Relaxed structures: R-3m GeSb2Te4(0001) on C2/c BiVO4(010)

5 cells of GeSb2Te4(0001) on 3 of BiVO4(010), with [10-10] along [102]; the film is strained by +1.8% and −2.0% in the plane and +0.2% along its normal. The learned potential PET-MAD placed the film on the substrate, for up to three pairs of terminations. DFT then relaxed up to 6 Å on each side of the interface, with the rest of the substrate held and the rest of the film rigid, and the same atoms of each slab alone.

The interface (24 Bi, 10 Ge, 96 O, 20 Sb, 40 Te and 24 V atoms), relaxed in r2SCAN+rVV10:
214
Lattice="5.112 5.1177 0 -10.2192 5.1177 0 0 0 64" pbc="T T F"
O -2.704 1.825 7.452
O -4.987 3.328 7.481
O 0.123 3.328 7.481
O -7.813 6.943 7.452
O -2.702 6.943 7.452
O -4.986 8.445 7.481
V -3.836 2.559 8.407
V 1.275 2.559 8.407
Bi -6.378 5.098 8.438
Bi -1.267 5.098 8.438
Bi 3.843 5.098 8.438
V -3.834 7.677 8.407
O 0.452 1.229 9.293
O -3 3.873 9.304
O 2.111 3.873 9.304
O -4.657 6.346 9.293
O 0.453 6.346 9.293
O -2.998 8.99 9.304
O -2.035 1.259 10.25
O -7.144 6.377 10.25
O -2.034 6.377 10.25
O -5.629 3.86 10.251
O -0.518 3.86 10.251
O -5.627 8.977 10.251
V -1.28 2.558 11.149
V -6.389 7.675 11.149
V -1.278 7.675 11.149
Bi -8.939 5.119 11.153
Bi -3.829 5.119 11.153
Bi 1.282 5.119 11.153
O -0.042 1.871 12.089
O -2.513 3.245 12.094
O 2.597 3.245 12.094
O -5.151 6.989 12.089
O -0.04 6.989 12.089
O -2.512 8.363 12.094
O -5.109 4.394 13.181
O 0.001 4.394 13.181
O -7.663 5.841 13.181
O -2.553 5.841 13.181
O 2.557 5.841 13.181
O -5.108 9.512 13.181
Bi -3.832 2.559 14.102
Bi 1.278 2.559 14.102
V -6.386 5.118 14.097
V -1.276 5.118 14.097
V 3.834 5.118 14.097
Bi -3.83 7.677 14.102
O -0.564 1.271 15.019
O -7.1 3.847 15.019
O -1.989 3.847 15.019
O 3.121 3.847 15.019
O -5.673 6.388 15.019
O -0.563 6.388 15.019
O -4.544 3.847 16.087
O 0.566 3.847 16.087
O -8.228 6.388 16.087
O -3.118 6.388 16.087
O 1.992 6.388 16.087
O -4.543 8.965 16.087
Bi -1.277 2.559 17.004
V -8.942 5.118 17.009
V -3.831 5.118 17.009
V 1.279 5.118 17.009
Bi -6.386 7.677 17.004
Bi -1.275 7.677 17.004
O 0.001 0.724 17.925
O -7.665 4.394 17.925
O -2.554 4.394 17.925
O 2.556 4.394 17.925
O -5.108 5.841 17.925
O 0.002 5.841 17.925
O -2.555 1.835 18.963
O -5.109 3.282 18.963
O 0.001 3.282 18.963
O -7.664 6.953 18.963
O -2.553 6.953 18.963
O -5.107 8.4 18.963
V -3.832 2.559 19.879
V 1.278 2.559 19.879
Bi -6.386 5.118 19.884
Bi -1.276 5.118 19.884
Bi 3.834 5.118 19.884
V -3.83 7.676 19.879
O 0.565 1.288 20.801
O -3.119 3.83 20.801
O 1.992 3.83 20.801
O -4.543 6.406 20.801
O 0.567 6.406 20.801
O -3.117 8.947 20.801
O -1.99 1.288 21.869
O -5.674 3.829 21.869
O -0.564 3.829 21.869
O -7.099 6.406 21.869
O -1.988 6.406 21.869
O -5.672 8.947 21.869
V -1.277 2.559 22.791
Bi -8.942 5.118 22.786
Bi -3.831 5.118 22.786
Bi 1.279 5.118 22.786
V -6.386 7.677 22.791
V -1.275 7.677 22.791
O 0 1.835 23.707
O -2.554 3.282 23.707
O 2.557 3.282 23.707
O -5.109 6.953 23.707
O 0.002 6.953 23.707
O -2.552 8.4 23.707
O -5.149 4.425 24.788
O -0.042 4.43 24.792
O -7.626 5.81 24.809
O -2.506 5.8 24.816
O 2.604 5.803 24.808
O -5.149 9.544 24.799
Bi -3.84 2.566 25.718
Bi 1.275 2.568 25.726
V -6.379 5.123 25.738
Bi -3.838 7.684 25.744
V -1.264 5.123 25.753
V 3.845 5.125 25.751
O -0.514 1.312 26.636
O -5.642 6.42 26.639
O -0.527 6.436 26.634
O -7.157 3.837 26.654
O -2.053 3.823 26.656
O 3.073 3.826 26.658
O 0.411 3.867 27.538
O -4.677 3.824 27.552
O -8.146 6.51 27.642
O -3.026 6.484 27.634
O 2.117 6.472 27.605
O -4.658 8.944 27.563
Bi -1.311 2.628 28.455
V -8.939 5.119 28.474
V -3.837 5.118 28.465
V 1.28 5.13 28.451
Bi -6.429 7.727 28.479
Bi -1.294 7.758 28.476
O -2.681 4.311 29.385
O 2.408 4.288 29.372
O -7.755 4.35 29.389
O -4.979 5.786 29.443
O 0.183 5.872 29.434
O 0.139 0.658 29.458
Te -4.954 3.589 32.018
Te -7.982 6.747 32.001
Te -3.933 7.74 32.002
Te -0.851 4.583 32.059
Te 3.213 5.736 32.055
Sb 1.497 3.957 33.713
Sb -9.737 4.974 33.707
Sb -5.643 6.011 33.673
Sb -1.55 7.031 33.742
Sb -2.568 2.914 33.752
Te -0.23 2.204 35.733
Te -7.382 4.247 35.711
Te 0.765 6.296 35.747
Te -6.332 8.344 35.717
Te -3.314 5.29 35.766
Ge -5.039 3.535 37.41
Ge -0.95 4.559 37.41
Ge 3.138 5.582 37.41
Ge -8.104 6.606 37.41
Ge -4.016 7.629 37.41
Te -2.659 2.843 39.101
Te 1.43 3.866 39.101
Te -5.724 5.913 39.101
Te -1.635 6.937 39.101
Te -4.7 10.008 39.101
Sb -0.286 2.152 41.112
Sb -7.44 4.199 41.112
Sb -3.351 5.223 41.112
Sb 0.738 6.246 41.112
Sb -6.416 8.293 41.112
Te -5.064 3.501 42.812
Te -0.975 4.525 42.812
Te 3.114 5.548 42.812
Te -8.129 6.572 42.812
Te -4.04 7.595 42.812
Te -2.623 2.883 45.781
Te 1.466 3.906 45.781
Te -9.777 4.93 45.781
Te -5.688 5.953 45.781
Te -1.599 6.977 45.781
Sb -0.253 2.188 47.484
Sb -7.407 4.235 47.484
Sb -3.319 5.259 47.484
Sb 0.77 6.282 47.484
Sb -6.384 8.329 47.484
Te -5.027 3.541 49.494
Te -0.938 4.565 49.494
Te 3.151 5.588 49.494
Te -8.092 6.612 49.494
Te -4.003 7.636 49.494
Ge -2.654 2.853 51.191
Ge 1.434 3.876 51.191
Ge -5.72 5.923 51.191
Ge -1.631 6.947 51.191
Ge -4.696 10.018 51.191
Te -0.301 2.133 52.853
Te -7.455 4.18 52.853
Te -3.366 5.203 52.853
Te 0.722 6.227 52.853
Te -6.432 8.274 52.853
Sb -5.094 3.47 54.878
Sb -1.006 4.494 54.878
Sb 3.083 5.517 54.878
Sb -8.16 6.541 54.878
Sb -4.071 7.564 54.878
Te -2.733 2.758 56.578
Te 1.356 3.782 56.578
Te -5.798 5.829 56.578
Te -1.709 6.852 56.578
Te -4.775 9.923 56.578

The strained slab of R-3m GeSb2Te4(0001) alone (10 Ge, 20 Sb and 40 Te atoms), relaxed in r2SCAN+rVV10:
70
Lattice="5.112 5.1177 0 -10.2192 5.1177 0 0 0 38.4" pbc="T T F"
Te -4.938 3.638 6.92
Te -0.849 4.662 6.92
Te 3.239 5.685 6.92
Te -8.003 6.709 6.92
Te -3.915 7.732 6.92
Sb -2.583 2.926 8.614
Sb 1.506 3.949 8.614
Sb -9.736 4.973 8.614
Sb -5.648 5.997 8.614
Sb -1.559 7.02 8.614
Te -0.224 2.214 10.624
Te -7.377 4.261 10.624
Te -3.289 5.285 10.624
Te 0.8 6.308 10.624
Te -6.354 8.355 10.624
Ge -5.028 3.544 12.301
Ge -0.939 4.567 12.301
Ge 3.149 5.591 12.301
Ge -8.093 6.614 12.301
Ge -4.005 7.638 12.301
Te -2.648 2.851 13.992
Te 1.441 3.875 13.992
Te -5.713 5.922 13.992
Te -1.624 6.946 13.992
Te -4.69 10.016 13.992
Sb -0.275 2.16 16.003
Sb -7.429 4.207 16.003
Sb -3.34 5.231 16.003
Sb 0.748 6.255 16.003
Sb -6.406 8.302 16.003
Te -5.053 3.51 17.703
Te -0.964 4.533 17.703
Te 3.124 5.557 17.703
Te -8.118 6.58 17.703
Te -4.03 7.604 17.703
Te -2.612 2.891 20.672
Te 1.477 3.915 20.672
Te -9.766 4.938 20.672
Te -5.677 5.962 20.672
Te -1.589 6.986 20.672
Sb -0.243 2.197 22.375
Sb -7.397 4.244 22.375
Sb -3.308 5.267 22.375
Sb 0.781 6.291 22.375
Sb -6.373 8.338 22.375
Te -5.016 3.55 24.385
Te -0.927 4.574 24.385
Te 3.161 5.597 24.385
Te -8.081 6.621 24.385
Te -3.992 7.644 24.385
Ge -2.643 2.861 26.082
Ge 1.445 3.885 26.082
Ge -9.797 4.908 26.082
Ge -5.709 5.932 26.082
Ge -1.62 6.956 26.082
Te -0.29 2.141 27.744
Te -7.444 4.189 27.744
Te -3.356 5.212 27.744
Te 0.733 6.236 27.744
Te -6.421 8.283 27.744
Sb -5.084 3.479 29.768
Sb -0.995 4.502 29.768
Sb 3.094 5.526 29.768
Sb -8.149 6.55 29.768
Sb -4.06 7.573 29.768
Te -2.722 2.767 31.469
Te 1.367 3.79 31.469
Te -5.787 5.837 31.469
Te -1.699 6.861 31.469
Te -4.764 9.931 31.469

The interface (24 Bi, 10 Ge, 96 O, 20 Sb, 40 Te and 24 V atoms), relaxed in r2SCAN+rVV10:
214
Lattice="5.112 5.1177 0 -10.2192 5.1177 0 0 0 64" pbc="T T F"
O -4.593 3.979 7.408
O 0.517 3.979 7.408
O -8.202 6.263 7.403
O -3.092 6.263 7.403
O 2.019 6.263 7.403
O -4.592 9.097 7.408
V -8.943 5.119 8.345
V -3.833 5.119 8.345
V 1.277 5.119 8.345
Bi -1.269 2.562 8.379
Bi -6.378 7.68 8.379
Bi -1.268 7.68 8.379
O -7.614 4.291 9.231
O -2.504 4.291 9.231
O 2.606 4.291 9.231
O -0.035 0.831 9.251
O -5.144 5.949 9.251
O -0.033 5.949 9.251
O -2.525 1.801 10.19
O -5.131 3.322 10.183
O -0.02 3.321 10.183
O -7.634 6.919 10.19
O -2.524 6.919 10.19
O -5.129 8.439 10.183
V -3.831 2.558 11.086
V 1.279 2.558 11.086
Bi -6.384 5.117 11.088
Bi -1.274 5.117 11.088
Bi 3.837 5.117 11.088
V -3.83 7.675 11.086
O 0.594 1.327 12.032
O -3.151 3.794 12.026
O 1.96 3.794 12.026
O -4.515 6.445 12.032
O 0.595 6.445 12.032
O -3.149 8.912 12.026
O -1.99 1.288 13.134
O -5.674 3.829 13.134
O -0.564 3.829 13.134
O -7.099 6.406 13.134
O -1.988 6.406 13.134
O -5.672 8.947 13.134
V -1.277 2.559 14.056
Bi -8.942 5.118 14.05
Bi -3.831 5.118 14.05
Bi 1.279 5.118 14.05
V -6.386 7.677 14.056
V -1.275 7.677 14.056
O 0 1.835 14.972
O -2.554 3.282 14.972
O 2.557 3.282 14.972
O -5.109 6.953 14.972
O 0.002 6.953 14.972
O -2.552 8.4 14.972
O -5.109 4.394 16.01
O 0.001 4.394 16.01
O -7.663 5.841 16.01
O -2.553 5.841 16.01
O 2.557 5.841 16.01
O -5.108 9.512 16.01
Bi -3.832 2.559 16.931
Bi 1.278 2.559 16.931
V -6.386 5.118 16.926
V -1.276 5.118 16.926
V 3.834 5.118 16.926
Bi -3.83 7.677 16.931
O -0.564 1.271 17.848
O -7.1 3.847 17.848
O -1.989 3.847 17.848
O 3.121 3.847 17.848
O -5.673 6.388 17.848
O -0.563 6.388 17.848
O -4.544 3.847 18.916
O 0.566 3.847 18.916
O -8.228 6.388 18.916
O -3.118 6.388 18.916
O 1.992 6.388 18.916
O -4.543 8.965 18.916
Bi -1.277 2.559 19.833
V -8.942 5.118 19.838
V -3.831 5.118 19.838
V 1.279 5.118 19.838
Bi -6.386 7.677 19.833
Bi -1.275 7.677 19.833
O 0.001 0.724 20.754
O -7.665 4.394 20.754
O -2.554 4.394 20.754
O 2.556 4.394 20.754
O -5.108 5.841 20.754
O 0.002 5.841 20.754
O -2.555 1.835 21.792
O -5.109 3.282 21.792
O 0.001 3.282 21.792
O -7.664 6.953 21.792
O -2.553 6.953 21.792
O -5.107 8.4 21.792
V -3.832 2.559 22.708
V 1.278 2.559 22.708
Bi -6.386 5.118 22.713
Bi -1.276 5.118 22.713
Bi 3.834 5.118 22.713
V -3.83 7.676 22.708
O 0.565 1.288 23.63
O -3.119 3.83 23.63
O 1.992 3.83 23.63
O -4.543 6.406 23.63
O 0.567 6.406 23.63
O -3.117 8.947 23.63
O -1.971 1.321 24.727
O -5.7 3.794 24.744
O -0.581 3.797 24.726
O -7.074 6.441 24.746
O -1.95 6.45 24.756
O -5.71 8.904 24.753
V -1.277 2.56 25.666
Bi -8.955 5.12 25.68
Bi -3.817 5.117 25.682
Bi 1.281 5.118 25.651
V -6.391 7.67 25.697
V -1.27 7.686 25.699
O 0.004 1.792 26.576
O -2.556 3.327 26.574
O 2.528 3.327 26.591
O -5.077 6.918 26.592
O 0.035 6.91 26.591
O -2.585 8.435 26.592
O -5.082 4.275 27.492
O 0.072 4.29 27.527
O 2.485 5.946 27.53
O -7.701 5.96 27.495
O -2.593 5.933 27.56
O -5.07 9.416 27.558
Bi -3.845 2.533 28.404
Bi 1.283 2.581 28.408
V -6.389 5.119 28.368
V -1.225 5.145 28.418
V 3.791 5.1 28.421
Bi -3.838 7.677 28.41
O 3.006 3.931 29.337
O -7.141 3.989 29.333
O -5.632 6.255 29.327
O -0.433 6.326 29.323
O -0.627 1.105 29.404
O -1.902 4.034 29.421
Te -3.205 2.015 32.038
Te 0.921 3.014 32.04
Te -5.177 9.11 32.036
Te -6.267 5.044 32.135
Te -2.242 6.132 32.063
Sb -0.808 1.288 33.719
Sb 0.19 5.415 33.738
Sb -3.907 4.385 33.776
Sb -6.938 7.418 33.756
Sb -2.887 8.445 33.763
Te 2.528 4.688 35.748
Te -1.522 3.619 35.754
Te -8.723 5.71 35.766
Te -4.627 6.693 35.786
Te -0.509 7.701 35.776
Ge -3.289 1.895 37.443
Ge 0.8 2.919 37.443
Ge -6.354 4.966 37.443
Ge -2.265 5.989 37.443
Ge -5.331 9.06 37.443
Te -0.908 1.203 39.134
Te -3.974 4.273 39.134
Te 0.115 5.297 39.134
Te -7.039 7.344 39.134
Te -2.95 8.368 39.134
Sb -1.601 3.583 41.145
Sb 2.488 4.606 41.145
Sb -8.755 5.63 41.145
Sb -4.666 6.653 41.145
Sb -0.577 7.677 41.145
Te -3.314 1.861 42.845
Te 0.775 2.885 42.845
Te -6.379 4.932 42.845
Te -2.29 5.955 42.845
Te -5.356 9.026 42.845
Te -0.873 1.243 45.814
Te -3.938 4.313 45.814
Te 0.151 5.337 45.814
Te -7.003 7.384 45.814
Te -2.915 8.408 45.814
Sb -1.568 3.619 47.517
Sb 2.52 4.642 47.517
Sb -8.722 5.666 47.517
Sb -4.634 6.689 47.517
Sb -0.545 7.713 47.517
Te -3.276 1.901 49.527
Te 0.812 2.925 49.527
Te -6.342 4.972 49.527
Te -2.253 5.996 49.527
Te -5.318 9.066 49.527
Ge -0.904 1.213 51.224
Ge -3.969 4.283 51.224
Ge 0.119 5.307 51.224
Ge -7.035 7.354 51.224
Ge -2.946 8.378 51.224
Te -1.616 3.563 52.886
Te 2.472 4.587 52.886
Te -8.77 5.611 52.886
Te -4.681 6.634 52.886
Te -0.593 7.658 52.886
Sb -3.344 1.83 54.911
Sb 0.744 2.854 54.911
Sb -6.41 4.901 54.911
Sb -2.321 5.925 54.911
Sb -5.386 8.995 54.911
Te -0.983 1.118 56.611
Te -4.048 4.189 56.611
Te 0.041 5.212 56.611
Te -7.113 7.259 56.611
Te -3.025 8.283 56.611
